Relaxed structures: Cmcm LaRh(010) on I-42d CdSnAs2(100)

9 cells of LaRh(010) on 2 of CdSnAs2(100), with [100] along [001]; the film is strained by +0.8% and −0.4% in the plane and −0.1% along its normal. The learned potential PET-MAD placed the film on the substrate, for up to three pairs of terminations. DFT then relaxed up to 6 Å on each side of the interface, with the rest of the substrate held and the rest of the film rigid, and the same atoms of each slab alone.

The interface (64 As, 32 Cd, 36 La, 36 Rh and 32 Sn atoms), relaxed in r2SCAN+rVV10:
200
Lattice="0 11.989 0 -12.2421 0 0 0 0 48" pbc="T T F"
As -7.187 0.548 6.82
As -1.066 0.548 6.82
As -11.531 10.831 6.942
As -5.41 10.831 6.942
Sn -6.634 8.914 8.445
Sn -0.513 8.914 8.445
Sn -9.268 11.752 8.405
Sn -3.147 11.752 8.405
Cd -6.555 2.386 8.588
Cd -0.434 2.386 8.588
Cd -8.595 6.797 8.803
Cd -2.474 6.797 8.803
As -7.63 4.514 9.818
As -1.509 4.514 9.818
As -10.861 7.628 9.83
As -4.74 7.628 9.83
As -10.568 1.538 9.867
As -4.447 1.538 9.867
As -7.778 10.509 10.166
As -1.657 10.509 10.166
Cd -12.168 0.067 11.426
Cd -6.047 0.067 11.426
Sn -9.158 3.046 11.433
Sn -3.037 3.046 11.433
Sn -12.187 5.991 11.399
Sn -6.066 5.991 11.399
Cd -9.287 8.915 11.525
Cd -3.166 8.915 11.525
As -10.712 4.496 12.943
As -4.591 4.496 12.943
As -7.679 1.499 12.97
As -1.558 1.499 12.97
As -7.624 7.493 12.97
As -1.503 7.493 12.97
As -10.712 10.49 12.998
As -4.591 10.49 12.998
Sn -9.182 0 14.5
Sn -3.061 0 14.5
Cd -6.121 2.997 14.5
Cd 0 2.997 14.5
Cd -9.182 5.995 14.5
Cd -3.061 5.995 14.5
Sn -6.121 8.992 14.5
Sn 0 8.992 14.5
As -10.684 1.499 16.031
As -4.563 1.499 16.031
As -10.739 7.493 16.031
As -4.618 7.493 16.031
As -7.651 10.49 16.003
As -1.53 10.49 16.003
As -7.651 4.496 16.058
As -1.53 4.496 16.058
Cd -6.121 0 17.561
Cd 0 0 17.561
Sn -9.182 2.997 17.561
Sn -3.061 2.997 17.561
Sn -6.121 5.995 17.561
Sn 0 5.995 17.561
Cd -9.182 8.992 17.561
Cd -3.061 8.992 17.561
As -7.679 1.499 19.091
As -1.558 1.499 19.091
As -10.712 4.496 19.064
As -4.591 4.496 19.064
As -7.624 7.493 19.091
As -1.503 7.493 19.091
As -10.712 10.49 19.119
As -4.591 10.49 19.119
Sn -9.182 0 20.621
Sn -3.061 0 20.621
Cd -6.121 2.997 20.621
Cd 0 2.997 20.621
Cd -9.182 5.995 20.621
Cd -3.061 5.995 20.621
Sn -6.121 8.992 20.621
Sn 0 8.992 20.621
As -7.651 10.49 22.124
As -1.53 10.49 22.124
As -10.684 1.499 22.152
As -4.563 1.499 22.152
As -7.651 4.496 22.179
As -1.53 4.496 22.179
As -10.739 7.493 22.152
As -4.618 7.493 22.152
Cd -6.121 0 23.682
Cd 0 0 23.682
Sn -9.182 2.997 23.682
Sn -3.061 2.997 23.682
Sn -6.121 5.995 23.682
Sn 0 5.995 23.682
Cd -9.182 8.992 23.682
Cd -3.061 8.992 23.682
As -7.679 1.499 25.212
As -1.558 1.499 25.212
As -10.712 4.496 25.185
As -4.591 4.496 25.185
As -7.624 7.493 25.212
As -1.503 7.493 25.212
As -10.712 10.49 25.24
As -4.591 10.49 25.24
Cd -6.145 3.032 26.586
Cd -3.098 6.036 26.559
Cd -9.346 6.125 26.725
Sn -3.034 11.95 26.665
Cd -12.027 2.825 26.795
Sn -6.182 9.083 26.766
Sn -12.181 8.953 26.871
Sn -9.178 11.926 26.896
As -1.452 4.606 27.933
As -4.557 1.544 28.011
As -7.766 4.43 27.959
As -4.673 7.408 28.024
As -1.503 10.665 28.333
As -7.528 10.558 28.528
As -10.658 1.425 28.638
As -10.792 7.352 28.559
Sn -2.803 2.941 29.352
Cd -3.098 8.885 29.436
Sn -6.437 6.089 29.466
Sn -8.369 2.51 29.636
Sn -0.38 5.744 29.974
Cd -8.847 8.63 30.031
Cd -0.8 0.629 30.135
Cd -5.153 0.634 30.327
As -4.768 4.417 30.889
As -0.821 8.501 30.977
As -8.937 4.695 31.316
As -5.023 8.764 31.361
La -11.032 2.641 32.155
La -11.027 10.624 32.244
La -2.915 6.63 32.344
La -7.09 10.767 32.256
La -10.846 6.806 32.414
La -2.693 2.616 32.504
Rh -0.684 4.708 32.535
La -6.93 6.709 32.508
La -2.838 10.671 32.455
La -6.847 2.69 32.554
Rh -8.971 8.774 32.812
Rh -0.675 0.597 32.896
Rh -4.831 0.649 32.992
Rh -9.089 0.682 33.28
Rh -4.783 4.669 33.385
Rh -0.776 8.709 33.43
Rh -9.122 4.594 33.768
Rh -4.982 8.783 33.805
Rh -11.466 4.676 34.847
Rh -2.432 4.669 34.864
Rh -11.143 0.65 35.05
Rh -2.813 0.704 35.015
Rh -10.763 8.731 34.991
Rh -7.278 8.763 35.014
Rh -6.85 0.709 35.055
Rh -6.846 4.686 35.18
Rh -2.774 8.739 35.279
La -8.989 2.59 35.675
La -0.77 2.643 35.673
La -4.818 2.676 35.707
La -4.832 6.663 35.729
La -0.789 6.726 35.669
La -8.955 6.765 35.749
La -0.777 10.728 35.713
La -8.992 10.756 35.675
La -4.91 10.804 35.719
La -11.013 0.732 38.26
La -6.933 0.732 38.26
La -2.852 0.732 38.26
La -11.013 4.729 38.26
La -6.933 4.729 38.26
La -2.852 4.729 38.26
La -11.013 8.725 38.26
La -6.933 8.725 38.26
La -2.852 8.725 38.26
Rh -8.974 2.733 38.786
Rh -4.893 2.733 38.786
Rh -0.812 2.733 38.786
Rh -8.974 6.729 38.786
Rh -4.893 6.729 38.786
Rh -0.812 6.729 38.786
Rh -8.974 10.726 38.786
Rh -4.893 10.726 38.786
Rh -0.812 10.726 38.786
Rh -11.02 2.705 40.788
Rh -6.939 2.705 40.788
Rh -2.858 2.705 40.788
Rh -11.02 6.701 40.788
Rh -6.939 6.701 40.788
Rh -2.858 6.701 40.788
Rh -11.02 10.698 40.788
Rh -6.939 10.698 40.788
Rh -2.858 10.698 40.788
La -8.97 0.714 41.366
La -4.889 0.714 41.366
La -0.808 0.714 41.366
La -8.97 4.711 41.366
La -4.889 4.711 41.366
La -0.808 4.711 41.366
La -8.97 8.707 41.366
La -4.889 8.707 41.366
La -0.808 8.707 41.366

The strained slab of Cmcm LaRh(010) alone (36 La and 36 Rh atoms), relaxed in r2SCAN+rVV10:
72
Lattice="0 11.989 0 -12.2421 0 0 0 0 22.4" pbc="T T F"
La -2.812 2.622 6.699
La -10.981 2.697 6.711
La -6.887 2.726 6.709
La -2.817 6.618 6.7
La -10.981 6.692 6.711
La -6.888 6.722 6.711
La -2.818 10.615 6.7
La -10.981 10.691 6.712
La -6.886 10.719 6.711
Rh -4.859 0.524 7.349
Rh -0.776 0.47 7.352
Rh -8.937 0.975 7.359
Rh -4.868 4.521 7.35
Rh -0.785 4.461 7.352
Rh -8.951 4.968 7.359
Rh -4.876 8.519 7.35
Rh -0.793 8.455 7.351
Rh -8.96 8.965 7.359
Rh -10.978 0.69 9.278
Rh -6.901 0.697 9.278
Rh -2.82 0.672 9.272
Rh -10.988 4.684 9.28
Rh -6.909 4.696 9.278
Rh -2.826 4.67 9.271
Rh -10.995 8.68 9.278
Rh -6.917 8.691 9.277
Rh -2.832 8.667 9.271
La -0.782 2.639 9.904
La -8.941 2.748 9.904
La -4.861 2.653 9.903
La -0.785 6.636 9.903
La -8.945 6.744 9.904
La -4.863 6.65 9.903
La -4.862 10.645 9.904
La -0.782 10.633 9.902
La -8.944 10.74 9.904
La -10.982 0.686 12.434
La -6.902 0.686 12.434
La -2.821 0.686 12.434
La -10.982 4.683 12.434
La -6.902 4.683 12.434
La -2.821 4.683 12.434
La -10.982 8.679 12.434
La -6.902 8.679 12.434
La -2.821 8.679 12.434
Rh -8.943 2.687 12.96
Rh -4.862 2.687 12.96
Rh -0.781 2.687 12.96
Rh -8.943 6.683 12.96
Rh -4.862 6.683 12.96
Rh -0.781 6.683 12.96
Rh -8.943 10.68 12.96
Rh -4.862 10.68 12.96
Rh -0.781 10.68 12.96
Rh -10.989 2.659 14.962
Rh -6.908 2.659 14.962
Rh -2.828 2.659 14.962
Rh -10.989 6.655 14.962
Rh -6.908 6.655 14.962
Rh -2.828 6.655 14.962
Rh -10.989 10.652 14.962
Rh -6.908 10.652 14.962
Rh -2.828 10.652 14.962
La -8.939 0.668 15.54
La -4.858 0.668 15.54
La -0.777 0.668 15.54
La -8.939 4.665 15.54
La -4.858 4.665 15.54
La -0.777 4.665 15.54
La -8.939 8.661 15.54
La -4.858 8.661 15.54
La -0.777 8.661 15.54
